Relaxed structures: P6/mmm CoSn(20-21) on I41/amd YSi2(103)

3 cells of CoSn(20-21) on 4 of YSi2(103), with [11-2-6] along [3-1-1]; the film is strained by +3.5% and −3.6% in the plane and +0.4% along its normal. The learned potential PET-MAD placed the film on the substrate, for up to three pairs of terminations. DFT then relaxed up to 6 Å on each side of the interface, with the rest of the substrate held and the rest of the film rigid, and the same atoms of each slab alone.

The interface (54 Co, 64 Si, 54 Sn and 32 Y atoms), relaxed in r2SCAN+rVV10:
204
Lattice="1.9764 9.4018 0 -15.8109 0 0 0 0 38.4" pbc="T T F"
Si -11.865 4.581 7.44
Si -7.912 4.581 7.44
Si -3.96 4.581 7.44
Si -0.007 4.581 7.44
Si -11.858 8.677 8.002
Si -7.906 8.677 8.002
Si -3.953 8.677 8.002
Si 0 8.677 8.002
Y -13.839 2.514 8.286
Y -9.886 2.514 8.286
Y -5.933 2.514 8.286
Y -1.98 2.514 8.286
Si -11.856 0.244 8.836
Si -7.904 0.244 8.836
Si -3.951 0.244 8.836
Si 0.002 0.244 8.836
Y -13.841 6.438 8.899
Y -9.888 6.438 8.899
Y -5.935 6.438 8.899
Y -1.983 6.438 8.899
Si -11.861 4.231 9.7
Si -7.908 4.231 9.7
Si -3.955 4.231 9.7
Si -0.003 4.231 9.7
Si -11.864 1.964 10.464
Si -7.911 1.964 10.464
Si -3.958 1.964 10.464
Si -0.006 1.964 10.464
Si -11.861 5.987 11.233
Si -7.908 5.987 11.233
Si -3.956 5.987 11.233
Si -0.003 5.987 11.233
Y -11.861 9.13 11.213
Y -7.908 9.13 11.213
Y -3.955 9.13 11.213
Y -0.003 9.13 11.213
Y -13.837 3.791 12.011
Y -9.884 3.791 12.011
Y -5.931 3.791 12.011
Y -1.978 3.791 12.011
Si -13.837 6.949 11.975
Si -9.884 6.949 11.975
Si -5.931 6.949 11.975
Si -1.979 6.949 11.975
Si -11.858 1.563 12.732
Si -7.905 1.563 12.732
Si -3.953 1.563 12.732
Si 0 1.563 12.732
Si -13.835 8.747 13.476
Si -9.882 8.747 13.476
Si -5.929 8.747 13.476
Si -1.976 8.747 13.476
Si -7.903 3.386 14.24
Y -7.914 6.493 14.236
Y -3.96 6.505 14.243
Y 0.003 6.502 14.239
Si -11.86 3.381 14.266
Si -3.948 3.37 14.271
Si 0.004 3.378 14.252
Y -11.863 6.51 14.253
Y -13.819 1.177 14.989
Y -9.892 1.193 14.979
Y -5.92 1.181 14.961
Y -1.946 1.169 14.992
Si -13.833 4.311 15.075
Si -9.876 4.308 15.073
Si -5.914 4.305 15.07
Si -1.978 4.308 15.069
Si -5.982 8.337 15.731
Si -1.942 8.367 15.739
Si -13.798 8.34 15.767
Si -9.917 8.293 15.77
Si -13.833 6.097 16.603
Si -9.879 6.084 16.623
Si -5.924 6.066 16.641
Si -1.981 6.083 16.612
Si -11.85 0.734 17.182
Si -7.923 0.733 17.248
Si 0.044 0.666 17.343
Si -3.943 0.799 17.283
Y -0.054 3.739 17.258
Y -7.856 3.75 17.252
Y -11.849 3.825 17.409
Y -3.95 3.878 17.452
Y -3.958 7.989 17.683
Y -0.023 7.941 17.845
Y -7.889 7.94 17.859
Y -11.848 7.784 18.091
Si -13.787 1.671 18.213
Si -9.917 1.668 18.271
Si -5.958 1.504 18.431
Si -1.936 1.544 18.436
Si -14.072 5.319 18.795
Si -9.632 5.333 18.824
Si -6.127 5.849 18.935
Si -1.763 5.821 18.895
Co -11.914 0.843 19.398
Co 0.026 5.346 20.222
Co -7.935 5.442 20.279
Sn 1.507 7.533 20.389
Sn -9.511 7.626 20.375
Co -6.268 0.494 20.488
Co -1.331 0.581 20.458
Sn -4.058 7.321 20.461
Sn -8.96 0.428 20.627
Sn -14.319 0.524 20.668
Sn -3.783 0.526 20.735
Sn -11.766 3.02 20.745
Sn -6.521 3.031 20.742
Sn -1.197 3.107 20.743
Co -13.035 5.315 20.673
Co -10.697 5.329 20.677
Co -5.318 5.173 20.811
Co -2.642 5.258 20.773
Sn -14.432 3.81 22.101
Sn -9.133 3.819 22.062
Sn -3.868 3.726 22.245
Co -12.96 1.633 22.541
Co -10.377 1.63 22.479
Co -7.726 1.649 22.533
Co 0.155 1.646 22.509
Co -5.143 1.619 22.626
Co -2.421 1.651 22.611
Co -9.381 6.344 22.57
Sn -6.761 6.332 22.575
Co 1.147 6.317 22.582
Sn -1.446 6.351 22.614
Co -4.125 6.302 22.706
Sn -12.015 6.4 22.684
Sn -4.326 8.856 22.947
Sn 0.928 8.878 22.925
Sn -9.549 8.886 22.989
Sn -14.209 0.157 24.22
Sn -8.915 0.156 24.237
Sn -3.668 0.156 24.25
Co -14.414 2.674 24.487
Sn -11.767 2.722 24.529
Co -9.13 2.68 24.47
Sn -6.505 2.711 24.546
Co -3.87 2.663 24.572
Sn -1.231 2.715 24.554
Co -13.438 7.399 24.591
Co -10.758 7.398 24.612
Co -8.141 7.382 24.598
Co -5.517 7.39 24.594
Co -2.883 7.396 24.615
Co -0.224 7.391 24.591
Sn -14.602 5.186 24.869
Sn -9.325 5.188 24.851
Sn -4.056 5.194 24.931
Sn -11.988 5.931 26.242
Sn -6.718 5.931 26.242
Sn -1.447 5.931 26.242
Co -13.156 3.732 26.535
Co -10.544 3.731 26.528
Co -7.886 3.732 26.535
Co -5.274 3.731 26.528
Co -2.616 3.732 26.535
Co -0.003 3.731 26.528
Co -12.175 8.441 26.587
Sn -9.543 8.432 26.578
Co -6.905 8.441 26.587
Sn -4.273 8.432 26.578
Co -1.635 8.441 26.587
Sn 0.998 8.432 26.578
Sn -14.351 1.559 26.907
Sn -9.081 1.559 26.907
Sn -3.811 1.559 26.907
Sn -11.729 2.328 28.24
Sn -6.459 2.328 28.24
Sn -1.188 2.328 28.24
Sn -14.54 4.755 28.455
Co -11.901 4.837 28.536
Sn -9.27 4.755 28.455
Co -6.631 4.837 28.536
Sn -3.999 4.755 28.455
Co -1.361 4.837 28.536
Co -15.585 0.105 28.567
Co -12.881 0.12 28.57
Co -10.315 0.105 28.567
Co -7.61 0.12 28.57
Co -5.045 0.105 28.567
Co -2.34 0.12 28.57
Sn -12.155 7.396 28.974
Sn -6.885 7.396 28.974
Sn -1.614 7.396 28.974
Co -10.593 5.856 30.303
Co -5.323 5.856 30.303
Co -0.053 5.856 30.303
Co -13.443 5.8 30.364
Co -8.173 5.8 30.364
Co -2.903 5.8 30.364
Sn -14.26 1.193 30.515
Sn -8.989 1.193 30.515
Sn -3.719 1.193 30.515
Co -11.624 1.315 30.507
Co -6.353 1.315 30.507
Co -1.083 1.315 30.507
Sn -9.526 8.137 30.491
Sn -4.256 8.137 30.491
Sn 1.014 8.137 30.491
Sn -11.933 3.811 30.993
Sn -6.662 3.811 30.993
Sn -1.392 3.811 30.993

The strained slab of P6/mmm CoSn(20-21) alone (54 Co and 54 Sn atoms), relaxed in r2SCAN+rVV10:
108
Lattice="1.9764 9.4018 0 -15.8109 0 0 0 0 24" pbc="T T F"
Sn -9.366 7.266 6.549
Sn -4.093 7.263 6.55
Sn 1.176 7.264 6.55
Sn -14.25 0.517 7.027
Sn -8.98 0.52 7.027
Sn -3.71 0.519 7.026
Sn -11.737 2.945 7.036
Sn -6.466 2.944 7.034
Sn -1.196 2.944 7.037
Co -11.616 0.379 7.059
Co -6.348 0.379 7.059
Co -1.075 0.379 7.058
Co -13.065 5.302 7.203
Co -7.795 5.303 7.204
Co -2.522 5.302 7.203
Co -10.732 5.247 7.292
Co -5.463 5.247 7.291
Co -0.191 5.247 7.292
Sn -14.38 3.708 8.571
Sn -9.11 3.708 8.572
Sn -3.841 3.71 8.57
Co -12.927 1.591 8.985
Co -10.356 1.582 8.982
Co -7.655 1.594 8.985
Co -5.083 1.581 8.981
Co -2.386 1.593 8.985
Co 0.186 1.581 8.983
Co -9.401 6.266 9.018
Co -4.131 6.266 9.019
Co 1.137 6.265 9.018
Sn -12.031 6.4 9.119
Sn -6.762 6.4 9.12
Sn -1.493 6.4 9.121
Sn -9.539 8.772 9.32
Sn -4.269 8.773 9.32
Sn 1.002 8.773 9.319
Sn -14.167 0.147 10.658
Sn -8.897 0.149 10.658
Sn -3.626 0.148 10.659
Sn -11.73 2.686 10.949
Sn -6.459 2.686 10.95
Sn -1.189 2.687 10.949
Co -14.364 2.663 10.961
Co -9.095 2.663 10.962
Co -3.825 2.663 10.96
Co -13.402 7.385 11.045
Co -10.739 7.391 11.046
Co -8.131 7.386 11.047
Co -5.469 7.392 11.047
Co -2.862 7.386 11.046
Co -0.198 7.392 11.047
Sn -14.572 5.179 11.309
Sn -9.302 5.181 11.309
Sn -4.032 5.18 11.309
Sn -11.959 5.928 12.677
Sn -6.689 5.928 12.677
Sn -1.418 5.928 12.677
Co -13.127 3.729 12.969
Co -10.515 3.728 12.963
Co -7.857 3.729 12.969
Co -5.245 3.728 12.963
Co -2.587 3.729 12.969
Co 0.026 3.728 12.963
Co -12.146 8.438 13.022
Sn -9.514 8.429 13.012
Co -6.876 8.438 13.022
Sn -4.244 8.429 13.012
Co -1.606 8.438 13.022
Sn 1.027 8.429 13.012
Sn -14.322 1.556 13.342
Sn -9.052 1.556 13.342
Sn -3.782 1.556 13.342
Sn -11.7 2.325 14.675
Sn -6.43 2.325 14.675
Sn -1.159 2.325 14.675
Sn -14.511 4.752 14.889
Sn -9.241 4.752 14.889
Sn -3.97 4.752 14.889
Co -15.556 0.102 15.001
Co -12.852 0.117 15.004
Co -10.286 0.102 15.001
Co -7.581 0.117 15.004
Co -5.016 0.102 15.001
Co -2.311 0.117 15.004
Co -11.872 4.834 14.971
Co -6.602 4.834 14.971
Co -1.332 4.834 14.971
Sn -12.126 7.393 15.409
Sn -6.856 7.393 15.409
Sn -1.585 7.393 15.409
Co -10.564 5.853 16.737
Co -5.294 5.853 16.737
Co -0.024 5.853 16.737
Co -13.414 5.797 16.799
Co -8.144 5.797 16.799
Co -2.874 5.797 16.799
Sn -14.231 1.19 16.949
Sn -8.96 1.19 16.949
Sn -3.69 1.19 16.949
Co -11.595 1.312 16.942
Co -6.324 1.312 16.942
Co -1.054 1.312 16.942
Sn -9.497 8.134 16.926
Sn -4.227 8.134 16.926
Sn 1.043 8.134 16.926
Sn -11.904 3.808 17.428
Sn -6.633 3.808 17.428
Sn -1.363 3.808 17.428
